Relaxed point defects in Hf2Sb (Pnnm)

Each is one defect in a periodic cell, named by the atoms that it adds and removes. Nearby atoms may have rearranged, and its site needn't be the most stable one. Unless it was free, the lattice is the bulk crystal's, which may come from another functional.

One Hf vacancy (Hf71Sb36), relaxed in r2SCAN:
107
Lattice="0 0 11.552 13.0107 0 11.552 0 16.077 23.1039" pbc="T T T"
Hf 0.355 1.625 3.836
Sb 3.344 1.247 7.708
Hf 0.355 1.625 7.716
Sb 0.811 4.6 7.705
Hf 5.494 1.139 9.627
Hf 2.463 3.215 9.629
Hf 7.89 1.248 11.552
Sb 3.349 1.257 11.552
Hf 0.355 1.631 11.552
Hf 5.139 3.772 11.552
Sb 0.809 4.599 11.552
Hf 11.237 0.354 13.47
Hf 5.494 1.139 13.477
Hf 2.463 3.215 13.475
Sb 7.302 3.444 13.48
Sb 3.994 5.623 13.47
Hf 1.393 6.816 13.469
Sb 3.344 1.247 15.396
Hf 7.891 1.246 15.398
Sb 10.514 2.417 15.408
Hf 5.136 3.775 15.408
Sb 0.811 4.6 15.399
Hf 8.962 4.817 15.41
Hf 4.655 7.716 15.378
Hf 1.031 9.186 15.379
Hf 11.253 0.34 17.328
Hf 5.488 1.131 17.328
Hf 2.463 3.212 17.328
Sb 7.299 3.436 17.328
Hf 11.658 4.27 17.328
Sb 3.992 5.635 17.328
Hf 6.84 6.41 17.328
Hf 1.371 6.806 17.328
Sb 3.136 9.3 17.328
Sb 10.514 2.417 19.248
Hf 5.136 3.775 19.248
Hf 8.962 4.817 19.246
Hf 7.891 1.246 19.257
Hf 4.655 7.716 19.278
Hf 1.031 9.186 19.277
Hf 11.237 0.354 21.186
Sb 7.302 3.444 21.176
Hf 11.657 4.262 21.176
Sb 3.994 5.623 21.186
Hf 6.837 6.418 21.161
Hf 1.393 6.816 21.187
Sb 9.845 6.772 21.182
Hf 6.154 9.647 21.173
Hf 1.274 11.862 21.173
Sb 3.178 9.468 21.28
Sb 10.51 2.423 23.104
Hf 8.956 4.817 23.104
Hf 11.995 6.883 23.104
Hf 4.721 7.704 23.104
Hf 8.248 8.395 23.104
Hf 0.982 9.201 23.104
Sb 2.567 13.548 23.104
Sb 3.178 9.468 24.928
Hf 11.657 4.262 25.032
Hf 6.837 6.418 25.047
Sb 9.845 6.772 25.026
Hf 11.615 9.279 25.037
Hf 6.154 9.647 25.035
Sb 9.006 10.456 25.032
Hf 1.274 11.862 25.035
Sb 5.678 12.581 24.986
Hf 1.802 15.684 24.998
Hf 7.872 12.325 26.948
Hf 5.136 14.802 26.932
Hf 12.001 6.889 26.951
Hf 8.303 8.392 26.964
Hf 4.07 11.253 27.01
Sb 2.51 13.636 26.961
Sb 9.852 6.77 28.88
Hf 11.635 9.27 28.88
Hf 6.155 9.665 28.88
Sb 9.008 10.463 28.88
Hf 1.351 11.802 28.88
Sb 5.735 12.65 28.88
Hf 10.546 12.869 28.88
Hf 7.535 14.942 28.88
Hf 1.774 15.715 28.88
Hf 12.001 6.889 30.809
Hf 8.303 8.392 30.796
Hf 4.07 11.253 30.75
Sb 12.184 11.468 30.79
Hf 7.872 12.325 30.812
Sb 2.51 13.636 30.799
Hf 5.136 14.802 30.828
Sb 9.676 14.824 30.81
Hf 11.615 9.279 32.723
Sb 9.006 10.456 32.728
Hf 10.548 12.86 32.728
Hf 7.519 14.914 32.735
Sb 5.678 12.581 32.774
Hf 1.802 15.684 32.762
Sb 12.17 11.462 34.656
Hf 7.872 12.317 34.656
Hf 12.678 14.425 34.656
Hf 5.13 14.837 34.656
Sb 9.675 14.816 34.656
Hf 10.548 12.86 36.583
Hf 7.519 14.914 36.577
Sb 12.184 11.468 38.521
Hf 12.678 14.429 38.473
Sb 9.676 14.824 38.502
Hf 12.678 14.429 42.391
